Relaxed structures from a DFT study of interstitial Hf inside the layer in free-standing monolayer 1T-HfSe2

They can include metastable forms and reference structures, such as a clean host or a free molecule. Learned potentials proposed many of the starting structures, and made any amorphous part.

A slab (Hf37Se72, charge +2, net moment 2 μB), relaxed in HSE06:
109
Lattice="22.623 0 0 -11.3115 19.5921 0 0 0 19" pbc="T T F"
Se 20.379 1.433 7.51
Se 11.429 16.926 7.506
Se 16.82 1.204 7.803
Se 9.452 13.963 7.804
Se 5.694 14.112 7.802
Se 1.893 14.154 7.81
Se 3.758 17.467 7.802
Se 7.638 17.471 7.752
Se 13.152 1.142 7.933
Se -1.889 7.619 7.908
Se 1.904 7.593 7.949
Se 7.564 10.817 7.934
Se -3.789 10.874 7.891
Se 0.002 10.874 7.861
Se 3.802 10.851 7.876
Se -5.658 14.147 7.908
Se -1.894 14.156 7.861
Se -3.784 17.444 7.949
Se -0.013 17.459 7.875
Se 9.4 1.129 8.003
Se 11.263 4.357 8.044
Se 15.028 4.385 7.972
Se 18.822 4.42 7.966
Se 5.677 7.575 8.004
Se 9.404 7.575 8.045
Se 13.158 7.597 8.011
Se 16.921 7.624 7.957
Se 11.311 10.823 7.973
Se 15.063 10.843 7.958
Se 13.239 14.091 7.967
Se -7.537 17.5 8.049
Se 5.596 1.092 8.137
Se 0.076 4.313 8.05
Se 3.743 4.299 8.138
Se 7.479 4.318 8.114
Hf 10.729 19.25 8.243
Se 1.703 0.982 8.462
Hf 18.66 0.119 9.222
Hf 9.43 16.097 9.222
Hf 5.652 16.325 9.262
Hf 15.017 0.019 9.438
Hf -1.899 9.825 9.444
Hf 1.884 9.829 9.428
Hf -3.753 13.035 9.445
Hf 7.523 12.994 9.439
Hf 0.01 13.067 9.384
Hf 3.769 13.069 9.362
Hf -1.858 16.31 9.428
Hf 1.891 16.322 9.362
Hf 11.313 0 9.501
Hf -1.895 3.283 9.5
Hf 16.912 3.351 9.497
Hf -3.791 6.565 9.499
Hf -0.046 6.623 9.503
Hf -5.656 9.797 9.5
Hf 5.656 9.796 9.501
Hf -7.522 13.029 9.501
Hf 11.359 12.971 9.498
Hf -5.6 16.24 9.503
Hf -9.419 16.314 9.501
Hf 9.421 3.27 9.639
Hf 13.17 3.283 9.572
Hf 7.543 6.524 9.64
Hf 11.302 6.526 9.616
Hf 3.788 6.597 9.564
Hf 15.065 6.557 9.555
Hf 9.428 9.764 9.573
Hf 13.211 9.768 9.555
Hf -3.703 19.574 9.562
Hf 5.659 3.267 9.739
Hf 1.881 3.494 9.781
Hf -7.344 19.473 9.779
Se 9.613 18.609 10.538
Hf 0.588 0.336 10.756
Se 3.833 15.274 10.888
Se 7.568 15.293 10.864
Se 5.718 18.501 10.863
Se 18.85 2.093 10.951
Se -1.928 5.502 11.033
Se -3.751 8.75 11.042
Se 0 8.77 11.028
Se -5.609 11.969 11.043
Se -1.847 11.995 10.99
Se 1.907 12.017 10.957
Se 5.635 12.017 10.999
Se -7.511 15.173 11.034
Se -3.716 15.207 11.028
Se 0.049 15.235 10.956
Se 11.236 15.279 10.952
Se 1.914 18.464 10.998
Se 11.326 2.134 11.125
Se 15.097 2.149 11.052
Se 13.206 5.436 11.139
Se 16.969 5.446 11.091
Se 7.51 8.741 11.126
Se 11.311 8.718 11.139
Se 15.101 8.718 11.109
Se 3.747 8.775 11.068
Se 9.409 11.999 11.052
Se 13.201 11.973 11.093
Se -1.838 18.45 11.067
Se 3.675 2.121 11.249
Se 7.555 2.125 11.199
Se 9.42 5.438 11.191
Se 5.618 5.479 11.2
Se 1.859 5.629 11.198
Se -5.506 18.389 11.197
Se -0.118 2.661 11.491
Se -9.061 18.158 11.494

A slab (Hf37Se72, charge +1, net moment 1 μB), relaxed in HSE06:
109
Lattice="22.623 0 0 -11.3115 19.5921 0 0 0 19" pbc="T T F"
Se 20.371 1.421 7.491
Se 11.415 16.923 7.488
Se 7.565 17.428 7.702
Se 16.825 1.189 7.786
Se 9.442 13.974 7.788
Se 1.882 14.148 7.834
Se 5.672 14.1 7.803
Se 3.736 17.453 7.802
Se 13.148 1.132 7.922
Se 15.039 4.383 7.949
Se -1.873 7.615 7.927
Se 3.788 10.847 7.891
Se 7.554 10.82 7.925
Se -3.782 10.879 7.908
Se 0.001 10.872 7.888
Se -5.655 14.163 7.928
Se -1.896 14.157 7.888
Se -0.023 17.448 7.89
Se 9.395 1.12 8.002
Se 11.27 4.357 8.02
Se 18.844 4.413 7.956
Se 1.901 7.588 7.969
Se 5.667 7.577 8.004
Se 9.408 7.583 8.021
Se 13.167 7.603 7.989
Se 16.935 7.626 7.951
Se 11.314 10.834 7.952
Se 15.071 10.855 7.953
Se 13.243 14.114 7.96
Se -3.79 17.444 7.969
Se 0.096 4.306 8.064
Se 7.488 4.324 8.1
Se -7.534 17.523 8.066
Se 5.596 1.097 8.154
Se 3.748 4.297 8.153
Hf 10.796 19.287 8.204
Se 1.728 0.997 8.509
Hf 18.71 0.084 9.185
Hf 9.426 16.157 9.187
Hf 5.657 16.328 9.265
Hf 15.038 0.011 9.421
Hf 7.528 13.016 9.424
Hf 0.005 13.064 9.414
Hf 3.77 13.068 9.384
Hf 1.891 16.323 9.383
Hf 11.313 0 9.5
Hf -1.875 3.248 9.498
Hf 13.177 3.276 9.542
Hf 16.929 3.324 9.467
Hf -3.779 6.546 9.497
Hf -0.031 6.594 9.529
Hf 15.073 6.55 9.532
Hf -5.656 9.797 9.499
Hf -1.897 9.814 9.465
Hf 1.887 9.819 9.457
Hf 5.656 9.796 9.502
Hf 9.425 9.774 9.545
Hf 13.209 9.779 9.533
Hf -7.533 13.049 9.501
Hf -3.761 13.042 9.466
Hf 11.344 12.999 9.471
Hf -9.439 16.349 9.501
Hf -5.617 16.267 9.531
Hf -1.865 16.318 9.456
Hf 9.421 3.27 9.616
Hf 7.542 6.524 9.617
Hf 11.307 6.529 9.586
Hf 3.783 6.575 9.578
Hf -3.725 19.582 9.577
Hf 5.655 3.264 9.736
Hf 1.885 3.432 9.811
Hf -7.394 19.507 9.814
Se 9.587 18.595 10.487
Hf 0.521 0.298 10.789
Se 7.565 15.295 10.847
Se 5.718 18.497 10.845
Se 18.846 2.071 10.932
Se 3.823 15.269 10.902
Se 11.215 15.287 10.936
Se 15.103 2.149 11.029
Se -1.932 5.48 11.039
Se -3.759 8.738 11.045
Se -0.003 8.758 11.048
Se -5.623 11.968 11.047
Se -1.856 11.99 11.01
Se 1.903 12.01 10.98
Se 5.644 12.015 10.999
Se 9.412 12.004 11.032
Se -7.532 15.181 11.042
Se -3.727 15.211 11.049
Se 0.041 15.236 10.979
Se 1.918 18.474 10.996
Se 11.336 2.144 11.109
Se 13.209 5.435 11.11
Se 16.966 5.43 11.069
Se 7.524 8.744 11.111
Se 11.312 8.721 11.112
Se 15.093 8.714 11.09
Se 3.757 8.772 11.078
Se 13.186 11.978 11.072
Se -1.835 18.461 11.076
Se 7.577 2.139 11.198
Se 9.431 5.445 11.166
Se 5.64 5.492 11.199
Se 1.869 5.616 11.212
Se -5.511 18.403 11.213
Se 3.745 2.163 11.297
Se -0.105 2.663 11.505
Se -9.053 18.172 11.512

A slab (Hf37Se72, charge +1, net moment 3 μB), relaxed in HSE06:
109
Lattice="22.623 0 0 -11.3115 19.5921 0 0 0 19" pbc="T T F"
Se 20.377 1.428 7.51
Se 11.426 16.928 7.509
Se 16.822 1.199 7.811
Se 9.45 13.967 7.812
Se 5.691 14.117 7.813
Se 1.894 14.155 7.829
Se 3.761 17.461 7.812
Se 7.632 17.467 7.764
Se 13.155 1.136 7.929
Se -1.887 7.623 7.91
Se 1.903 7.599 7.944
Se 7.562 10.824 7.93
Se -3.785 10.877 7.898
Se 0.003 10.878 7.868
Se 3.801 10.858 7.886
Se -5.655 14.147 7.913
Se -1.89 14.156 7.869
Se -3.78 17.44 7.946
Se -0.008 17.454 7.886
Se 9.404 1.126 7.998
Se 0.074 4.317 8.048
Se 11.266 4.356 8.028
Se 15.033 4.385 7.968
Se 18.822 4.42 7.96
Se 5.677 7.582 7.997
Se 9.406 7.58 8.029
Se 13.161 7.6 8.003
Se 16.924 7.625 7.952
Se 11.313 10.828 7.971
Se 15.065 10.846 7.954
Se 13.239 14.09 7.963
Se -7.536 17.496 8.049
Se 5.596 1.088 8.118
Se 3.741 4.301 8.118
Se 7.484 4.321 8.097
Hf 10.723 19.249 8.252
Se 1.704 0.984 8.449
Hf 18.655 0.112 9.231
Hf 9.423 16.099 9.232
Hf 5.648 16.322 9.289
Hf 15.016 0.017 9.445
Hf 1.885 9.828 9.438
Hf 7.521 12.995 9.446
Hf 0.012 13.069 9.401
Hf 3.77 13.068 9.381
Hf -1.858 16.311 9.439
Hf 1.891 16.324 9.381
Hf 11.313 -0.001 9.502
Hf -1.894 3.282 9.499
Hf 16.914 3.348 9.498
Hf -3.788 6.562 9.498
Hf -0.044 6.62 9.5
Hf 15.064 6.555 9.548
Hf -5.655 9.796 9.5
Hf -1.896 9.825 9.452
Hf 5.655 9.797 9.502
Hf 13.209 9.768 9.55
Hf -7.523 13.031 9.502
Hf -3.751 13.037 9.453
Hf 11.356 12.974 9.502
Hf -5.601 16.243 9.503
Hf -9.417 16.311 9.501
Hf 9.422 3.269 9.624
Hf 13.172 3.28 9.564
Hf 7.541 6.526 9.624
Hf 11.3 6.525 9.603
Hf 3.789 6.599 9.558
Hf 9.426 9.767 9.565
Hf -3.702 19.574 9.558
Hf 5.664 3.269 9.715
Hf 1.888 3.494 9.77
Hf -7.342 19.48 9.769
Se 9.611 18.609 10.549
Hf 0.591 0.343 10.744
Se 3.828 15.272 10.908
Se 7.572 15.292 10.886
Se 5.718 18.505 10.886
Se 18.848 2.096 10.952
Se -1.928 5.502 11.038
Se -3.753 8.747 11.046
Se -0.003 8.765 11.031
Se -5.613 11.967 11.048
Se -1.85 11.993 10.999
Se 1.905 12.013 10.976
Se 5.634 12.012 11.008
Se -7.511 15.172 11.041
Se -3.722 15.207 11.033
Se 0.045 15.236 10.976
Se 11.238 15.276 10.954
Se 1.909 18.467 11.007
Se 11.321 2.138 11.118
Se 15.094 2.152 11.057
Se 13.203 5.436 11.133
Se 16.967 5.446 11.087
Se 7.511 8.735 11.119
Se 11.31 8.715 11.134
Se 15.098 8.716 11.103
Se 3.749 8.769 11.074
Se 9.409 11.995 11.059
Se 13.2 11.97 11.091
Se -1.843 18.455 11.075
Se 3.678 2.124 11.238
Se 7.551 2.13 11.191
Se 9.418 5.438 11.175
Se 5.619 5.475 11.191
Se 1.861 5.626 11.19
Se -5.509 18.392 11.191
Se -0.114 2.663 11.49
Se -9.064 18.164 11.491

A slab (Hf37Se72, net moment 2 μB), relaxed in HSE06:
109
Lattice="22.623 0 0 -11.3115 19.5921 0 0 0 19" pbc="T T F"
Se 20.373 1.418 7.495
Se 11.413 16.92 7.488
Se 7.564 17.427 7.712
Se 16.829 1.186 7.792
Se 9.44 13.976 7.794
Se 1.884 14.148 7.845
Se 5.671 14.103 7.808
Se 3.739 17.45 7.806
Se 13.151 1.129 7.917
Se 15.043 4.383 7.948
Se 18.843 4.415 7.95
Se -1.872 7.618 7.928
Se 16.937 7.627 7.947
Se 7.553 10.823 7.921
Se -3.779 10.881 7.912
Se 0.002 10.874 7.889
Se 3.788 10.852 7.897
Se 15.072 10.857 7.949
Se -5.653 14.162 7.931
Se -1.894 14.157 7.889
Se -0.019 17.446 7.896
Se 9.399 1.119 8
Se 11.272 4.356 8.009
Se 1.901 7.592 7.965
Se 5.668 7.581 8.002
Se 9.408 7.585 8.011
Se 13.169 7.605 7.986
Se 11.316 10.837 7.953
Se 13.244 14.111 7.955
Se -3.787 17.442 7.965
Se 5.596 1.094 8.14
Se 0.094 4.31 8.063
Se 3.746 4.299 8.14
Se 7.491 4.326 8.091
Se -7.532 17.519 8.066
Hf 10.794 19.281 8.212
Se 1.729 0.998 8.501
Hf 18.708 0.079 9.193
Hf 9.42 16.156 9.195
Hf 5.652 16.325 9.282
Hf 15.037 0.011 9.425
Hf 7.527 13.015 9.429
Hf 0.006 13.065 9.423
Hf 3.769 13.067 9.394
Hf 1.889 16.324 9.392
Hf 11.313 0 9.5
Hf -1.877 3.252 9.498
Hf 13.179 3.275 9.538
Hf 16.931 3.323 9.469
Hf -3.779 6.547 9.497
Hf 15.073 6.549 9.529
Hf -0.031 6.593 9.527
Hf -5.656 9.798 9.5
Hf -1.896 9.814 9.47
Hf 1.886 9.819 9.462
Hf 5.656 9.796 9.503
Hf 9.426 9.775 9.542
Hf 13.208 9.779 9.531
Hf -7.534 13.05 9.503
Hf -3.76 13.043 9.471
Hf 11.344 13.001 9.475
Hf -9.439 16.348 9.501
Hf -5.619 16.268 9.529
Hf -1.866 16.317 9.462
Hf 9.423 3.269 9.609
Hf 7.542 6.526 9.611
Hf 11.307 6.528 9.579
Hf 3.784 6.577 9.576
Hf -3.723 19.581 9.574
Hf 5.659 3.267 9.722
Hf 1.89 3.434 9.805
Hf -7.392 19.512 9.807
Se 9.586 18.593 10.497
Hf 0.525 0.299 10.782
Se 18.845 2.074 10.934
Se 3.82 15.268 10.913
Se 7.566 15.294 10.863
Se 11.217 15.284 10.938
Se 5.718 18.5 10.861
Se 15.101 2.151 11.034
Se -1.933 5.482 11.046
Se -0.006 8.756 11.05
Se -1.858 11.988 11.015
Se 1.902 12.008 10.993
Se 5.643 12.012 11.004
Se 9.411 12.001 11.039
Se -7.531 15.179 11.049
Se 0.039 15.237 10.992
Se 1.915 18.475 11.001
Se 11.333 2.146 11.105
Se 13.207 5.435 11.111
Se 16.965 5.43 11.068
Se -3.761 8.737 11.051
Se 7.524 8.74 11.108
Se 11.311 8.718 11.113
Se 15.091 8.712 11.088
Se 3.758 8.768 11.084
Se -5.625 11.966 11.053
Se 13.185 11.976 11.073
Se -3.731 15.21 11.051
Se -1.837 18.463 11.082
Se 7.574 2.141 11.195
Se 9.43 5.444 11.158
Se 5.64 5.488 11.196
Se 1.869 5.613 11.207
Se -5.513 18.406 11.208
Se 3.746 2.164 11.289
Se -0.104 2.662 11.504
Se -9.053 18.173 11.512

A slab (Hf37Se72), relaxed in HSE06:
109
Lattice="22.623 0 0 -11.3115 19.5921 0 0 0 19" pbc="T T F"
Se 11.384 16.941 7.446
Se 20.368 1.391 7.454
Se 16.816 1.181 7.745
Se 9.43 13.974 7.744
Se 7.52 17.405 7.651
Se 1.864 14.137 7.834
Se 5.65 14.085 7.776
Se 3.711 17.443 7.776
Se 13.136 1.13 7.903
Se 15.048 4.382 7.925
Se 3.774 10.834 7.896
Se 7.545 10.811 7.903
Se 11.318 10.841 7.922
Se -3.773 10.882 7.926
Se -0.004 10.862 7.911
Se 15.082 10.876 7.948
Se -5.652 14.188 7.949
Se -1.906 14.157 7.909
Se -0.041 17.444 7.894
Se 9.39 1.12 8.015
Se 11.273 4.358 8.009
Se 18.891 4.381 7.957
Se -1.851 7.602 7.953
Se 1.9 7.576 8.005
Se 5.663 7.571 8.017
Se 9.41 7.583 8.009
Se 13.177 7.607 7.969
Se 16.961 7.622 7.951
Se 13.24 14.171 7.952
Se -3.798 17.449 8.001
Se 0.129 4.297 8.091
Se 7.497 4.329 8.111
Se -7.524 17.556 8.084
Se 5.612 1.108 8.186
Se 3.763 4.304 8.19
Hf 10.856 19.325 8.21
Se 1.797 1.036 8.531
Hf 18.721 0.066 9.14
Hf 9.419 16.182 9.14
Hf 5.651 16.324 9.235
Hf 15.043 0.009 9.388
Hf 16.962 3.306 9.423
Hf 7.53 13.025 9.388
Hf 11.345 13.038 9.418
Hf -0.006 13.058 9.431
Hf 3.765 13.063 9.377
Hf 1.883 16.32 9.377
Hf 11.311 0.001 9.498
Hf -1.797 3.116 9.504
Hf 13.192 3.275 9.519
Hf -3.752 6.501 9.501
Hf 15.092 6.547 9.506
Hf -5.655 9.798 9.499
Hf -1.902 9.797 9.494
Hf 1.882 9.806 9.48
Hf 5.657 9.795 9.499
Hf 9.432 9.788 9.518
Hf 13.216 9.797 9.504
Hf -3.778 13.047 9.492
Hf -7.559 13.094 9.496
Hf -1.878 16.319 9.478
Hf -9.513 16.484 9.498
Hf 9.43 3.273 9.619
Hf 7.549 6.53 9.62
Hf 11.319 6.536 9.566
Hf -0.031 6.558 9.58
Hf 3.783 6.567 9.612
Hf -5.647 16.287 9.576
Hf -3.732 19.584 9.609
Hf 5.661 3.268 9.764
Hf 1.893 3.411 9.857
Hf -7.408 19.523 9.851
Se 9.531 18.567 10.457
Hf 0.478 0.264 10.785
Se 7.553 15.291 10.808
Se 5.706 18.487 10.809
Se 18.838 2.034 10.911
Se 3.816 15.265 10.886
Se 11.183 15.299 10.908
Se 15.114 2.143 10.996
Se -1.927 5.425 11.047
Se 16.967 5.406 11.048
Se -3.768 8.718 11.05
Se -5.646 11.972 11.047
Se -1.862 11.987 11.028
Se 1.904 12.011 10.988
Se 5.651 12.023 10.981
Se 9.415 12.018 10.993
Se 13.165 11.992 11.045
Se -7.575 15.212 11.041
Se 0.042 15.236 10.987
Se 1.926 18.474 10.981
Se 11.355 2.15 11.102
Se 13.22 5.437 11.088
Se 11.318 8.732 11.087
Se 15.087 8.712 11.072
Se -0.004 8.754 11.076
Se 3.77 8.784 11.095
Se 7.54 8.76 11.102
Se -3.732 15.212 11.073
Se -1.818 18.464 11.093
Se 7.604 2.151 11.221
Se 5.665 5.508 11.222
Se 9.451 5.457 11.162
Se 3.794 2.187 11.346
Se 1.884 5.62 11.255
Se -5.499 18.414 11.251
Se -0.072 2.647 11.55
Se -9.041 18.2 11.554

A slab (Hf37Se72, net moment 4 μB), relaxed in HSE06:
109
Lattice="22.623 0 0 -11.3115 19.5921 0 0 0 19" pbc="T T F"
Se 20.377 1.427 7.51
Se 11.424 16.932 7.509
Se 16.82 1.199 7.806
Se 9.448 13.967 7.805
Se 5.689 14.12 7.817
Se 1.895 14.156 7.824
Se 3.761 17.459 7.817
Se 7.627 17.465 7.769
Se 13.153 1.136 7.925
Se -1.886 7.624 7.908
Se 1.903 7.601 7.95
Se 7.559 10.823 7.925
Se -3.785 10.876 7.899
Se 0.006 10.879 7.872
Se 3.797 10.859 7.89
Se -5.652 14.147 7.907
Se -1.887 14.158 7.872
Se -3.777 17.439 7.949
Se -0.009 17.451 7.889
Se 9.404 1.124 7.985
Se 0.071 4.321 8.05
Se 11.267 4.354 8.022
Se 15.032 4.386 7.966
Se 18.824 4.422 7.961
Se 5.675 7.582 7.986
Se 9.403 7.581 8.021
Se 13.16 7.598 7.99
Se 16.925 7.625 7.953
Se 11.314 10.825 7.966
Se 15.066 10.845 7.953
Se 13.242 14.091 7.96
Se -7.533 17.492 8.048
Se 5.597 1.087 8.113
Se 3.74 4.304 8.113
Se 7.484 4.321 8.091
Hf 10.715 19.247 8.263
Se 1.705 0.985 8.443
Hf 18.648 0.114 9.234
Hf 9.423 16.092 9.235
Hf 5.65 16.323 9.299
Hf 15.008 0.013 9.445
Hf 1.889 9.83 9.443
Hf 7.516 12.99 9.445
Hf 0.017 13.072 9.407
Hf 3.771 13.07 9.388
Hf -1.854 16.313 9.442
Hf 1.892 16.323 9.388
Hf 11.312 0 9.502
Hf -1.897 3.286 9.501
Hf 16.907 3.35 9.496
Hf -3.79 6.566 9.5
Hf -0.043 6.626 9.505
Hf 15.056 6.556 9.547
Hf -5.656 9.797 9.5
Hf -1.893 9.832 9.454
Hf 5.656 9.797 9.503
Hf 13.205 9.762 9.547
Hf -7.521 13.028 9.5
Hf -3.744 13.038 9.454
Hf 11.355 12.968 9.497
Hf -5.595 16.242 9.504
Hf -9.414 16.306 9.5
Hf 9.42 3.269 9.618
Hf 13.166 3.279 9.561
Hf 7.541 6.524 9.618
Hf 11.295 6.522 9.597
Hf 3.796 6.603 9.56
Hf 9.423 9.764 9.561
Hf -3.695 19.578 9.558
Hf 5.663 3.269 9.706
Hf 1.89 3.502 9.767
Hf -7.335 19.477 9.766
Se 9.611 18.61 10.557
Hf 0.601 0.347 10.735
Se 3.828 15.271 10.914
Se 7.574 15.29 10.892
Se 5.717 18.507 10.891
Se 18.846 2.1 10.952
Se -1.93 5.502 11.04
Se -3.755 8.748 11.047
Se -0.004 8.767 11.036
Se -5.614 11.967 11.047
Se -1.85 11.994 11.012
Se 1.908 12.011 10.984
Se 5.638 12.011 11.021
Se -7.512 15.17 11.04
Se -3.721 15.206 11.036
Se 0.044 15.239 10.983
Se 11.242 15.271 10.952
Se 1.909 18.469 11.02
Se 11.322 2.142 11.115
Se 15.091 2.154 11.053
Se 13.2 5.436 11.13
Se 16.965 5.447 11.092
Se 7.516 8.734 11.116
Se 11.307 8.714 11.13
Se 15.097 8.717 11.101
Se 3.752 8.77 11.08
Se 9.411 11.992 11.054
Se 13.199 11.969 11.093
Se -1.841 18.457 11.079
Se 3.684 2.127 11.234
Se 7.55 2.133 11.187
Se 9.418 5.438 11.181
Se 5.623 5.472 11.188
Se 1.863 5.626 11.197
Se -5.508 18.393 11.196
Se -0.112 2.661 11.491
Se -9.063 18.165 11.49

A slab (Hf37Se72, charge -1, net moment 1 μB), relaxed in r2SCAN+rVV10:
109
Lattice="22.5286 0 0 -11.2643 19.5103 0 0 0 19" pbc="T T F"
Se 20.293 1.41 7.497
Se 11.366 16.858 7.493
Se 7.538 17.357 7.719
Se 16.759 1.18 7.792
Se 9.4 13.922 7.797
Se 5.648 14.047 7.807
Se 1.876 14.09 7.838
Se 3.725 17.377 7.805
Se 13.094 1.123 7.91
Se 14.976 4.365 7.944
Se 18.759 4.401 7.948
Se -1.867 7.588 7.924
Se 16.862 7.595 7.944
Se -3.764 10.835 7.91
Se 0.003 10.83 7.884
Se 3.77 10.807 7.892
Se 7.519 10.778 7.914
Se 11.267 10.788 7.948
Se 15.007 10.809 7.947
Se -5.628 14.101 7.928
Se -1.885 14.098 7.885
Se -0.02 17.371 7.891
Se 9.357 1.112 7.99
Se 11.221 4.335 8
Se 5.642 7.548 7.991
Se 1.891 7.561 7.96
Se 9.364 7.552 8.002
Se 13.11 7.571 7.979
Se 13.19 14.047 7.953
Se -3.771 17.367 7.962
Se 5.573 1.089 8.125
Se 0.086 4.297 8.058
Se 3.73 4.281 8.125
Se 7.458 4.307 8.081
Se -7.5 17.437 8.062
Hf 10.738 19.199 8.23
Se 1.721 0.991 8.479
Hf 18.62 0.08 9.206
Hf 9.379 16.084 9.211
Hf 5.631 16.258 9.287
Hf 14.969 0.011 9.426
Hf 0.014 13.015 9.421
Hf 3.757 13.014 9.393
Hf 7.493 12.957 9.431
Hf 1.885 16.257 9.392
Hf 11.266 0.001 9.497
Hf -1.877 3.253 9.497
Hf 13.115 3.26 9.534
Hf 16.85 3.31 9.468
Hf -3.767 6.527 9.495
Hf 15 6.52 9.528
Hf -0.026 6.574 9.522
Hf 9.38 9.728 9.539
Hf 13.146 9.731 9.531
Hf -5.632 9.758 9.497
Hf -1.881 9.781 9.464
Hf 1.885 9.784 9.458
Hf 5.633 9.755 9.499
Hf 11.292 12.939 9.474
Hf -7.498 12.989 9.5
Hf -3.735 12.992 9.466
Hf -5.585 16.201 9.527
Hf -9.391 16.267 9.501
Hf -1.849 16.251 9.459
Hf 9.381 3.255 9.603
Hf 7.509 6.497 9.604
Hf 11.252 6.497 9.574
Hf 3.773 6.554 9.568
Hf -3.701 19.5 9.569
Hf 5.635 3.254 9.71
Hf 1.887 3.425 9.787
Hf -7.351 19.431 9.789
Se 9.547 18.519 10.517
Hf 0.536 0.301 10.766
Se 18.766 2.075 10.934
Se 3.807 15.205 10.915
Se 7.536 15.23 10.873
Se 11.18 15.215 10.939
Se 5.694 18.423 10.87
Se 15.038 2.144 11.033
Se -1.926 5.467 11.043
Se -3.742 8.704 11.047
Se -0.003 8.724 11.048
Se -1.845 11.941 11.016
Se 9.375 11.95 11.038
Se 1.901 11.96 10.994
Se 5.623 11.963 11.007
Se -7.494 15.112 11.047
Se 0.044 15.177 10.994
Se 1.91 18.4 11.004
Se 11.287 2.14 11.103
Se 13.151 5.413 11.109
Se 16.893 5.411 11.066
Se 3.746 8.733 11.084
Se 7.496 8.704 11.106
Se 11.264 8.681 11.112
Se 15.03 8.677 11.084
Se -5.597 11.917 11.05
Se 13.133 11.924 11.071
Se -3.709 15.147 11.05
Se -1.826 18.389 11.083
Se 7.542 2.135 11.19
Se 9.391 5.421 11.158
Se 5.618 5.464 11.19
Se 1.864 5.588 11.2
Se -5.49 18.332 11.203
Se 3.729 2.154 11.278
Se -0.103 2.643 11.496
Se -9.017 18.098 11.507

A slab (Hf37Se72, charge -2, net moment 2 μB), relaxed in r2SCAN+rVV10:
109
Lattice="22.5286 0 0 -11.2643 19.5103 0 0 0 19" pbc="T T F"
Se 20.283 1.417 7.486
Se 11.375 16.875 7.502
Se 7.54 17.36 7.714
Se 16.755 1.182 7.793
Se 9.406 13.924 7.793
Se 5.648 14.047 7.799
Se 1.872 14.09 7.831
Se 3.723 17.379 7.803
Se 13.09 1.122 7.916
Se 14.973 4.366 7.942
Se -1.868 7.588 7.922
Se 16.865 7.596 7.948
Se -3.764 10.835 7.904
Se 0.003 10.831 7.885
Se 3.77 10.806 7.883
Se 7.52 10.778 7.91
Se 11.27 10.786 7.942
Se -5.626 14.099 7.928
Se -1.884 14.1 7.889
Se -0.024 17.372 7.89
Se 9.355 1.111 8
Se 11.221 4.335 8.01
Se 18.76 4.4 7.954
Se 5.644 7.547 7.993
Se 1.893 7.561 7.963
Se 9.367 7.55 8.007
Se 13.111 7.569 7.977
Se 15.012 10.807 7.95
Se 13.194 14.044 7.957
Se -3.77 17.37 7.971
Se 5.572 1.09 8.142
Se 0.088 4.298 8.063
Se 3.734 4.28 8.136
Se 7.46 4.305 8.089
Se -7.498 17.436 8.07
Hf 10.726 19.214 8.238
Se 1.722 0.995 8.484
Hf 18.614 0.084 9.207
Hf 9.381 16.083 9.207
Hf 5.623 16.253 9.278
Hf 14.964 0.012 9.426
Hf 0.01 13.012 9.418
Hf 3.753 13.011 9.387
Hf 7.493 12.954 9.422
Hf 1.88 16.255 9.391
Hf 11.264 0 9.505
Hf -1.873 3.246 9.499
Hf 13.116 3.262 9.543
Hf 16.845 3.32 9.471
Hf -3.767 6.526 9.499
Hf 14.999 6.524 9.533
Hf -0.032 6.583 9.527
Hf 9.384 9.728 9.539
Hf 13.15 9.727 9.534
Hf -5.63 9.753 9.501
Hf -1.884 9.783 9.467
Hf 1.883 9.783 9.457
Hf 5.633 9.756 9.497
Hf 11.297 12.927 9.474
Hf -7.492 12.978 9.504
Hf -3.733 12.987 9.472
Hf -9.381 16.249 9.504
Hf -5.578 16.192 9.535
Hf -1.851 16.248 9.466
Hf 9.385 3.256 9.615
Hf 7.513 6.5 9.612
Hf 11.256 6.498 9.584
Hf 3.774 6.559 9.574
Hf -3.7 19.499 9.584
Hf 5.643 3.258 9.725
Hf 1.886 3.433 9.794
Hf -7.353 19.429 9.801
Se 9.543 18.52 10.519
Hf 0.529 0.319 10.765
Se 18.764 2.074 10.936
Se 3.807 15.203 10.914
Se 7.534 15.231 10.864
Se 11.179 15.212 10.938
Se 5.692 18.419 10.866
Se 15.036 2.142 11.037
Se -1.925 5.465 11.045
Se -1.844 11.94 11.026
Se 9.371 11.95 11.036
Se 1.901 11.96 10.992
Se 5.624 11.965 11.004
Se 0.044 15.174 10.996
Se 1.909 18.398 11.01
Se 11.287 2.14 11.119
Se 13.149 5.413 11.116
Se 16.894 5.412 11.077
Se -3.744 8.702 11.052
Se -0.002 8.726 11.058
Se 3.748 8.736 11.085
Se 7.496 8.707 11.114
Se 11.261 8.681 11.116
Se 15.03 8.676 11.099
Se -5.599 11.912 11.056
Se 13.133 11.921 11.08
Se -7.494 15.107 11.052
Se -3.709 15.143 11.065
Se -1.827 18.388 11.094
Se 7.541 2.134 11.205
Se 9.392 5.424 11.171
Se 5.617 5.467 11.2
Se 1.863 5.592 11.206
Se -5.495 18.327 11.215
Se 3.725 2.153 11.29
Se -0.103 2.655 11.514
Se -9.037 18.098 11.506
